Relaxed crystal structures

In2SiO5 (Pnnm), relaxed in HSE06:
{"group": "Pnnm", "cell": {"a": 8.509, "b": 8.603, "c": 6.256}, "sites": [["In", "4e", 0, 0, 0.2424], ["In", "4g", 0.1414, 0.3612, 0], ["Si", "4g", 0.2428, 0.7417, 0], ["O", "4g", 0.0934, 0.1323, 0], ["O", "4g", 0.1097, 0.6042, 0], ["O", "4g", 0.4091, 0.6408, 0], ["O", "8h", 0.2248, 0.8497, 0.2147]]}
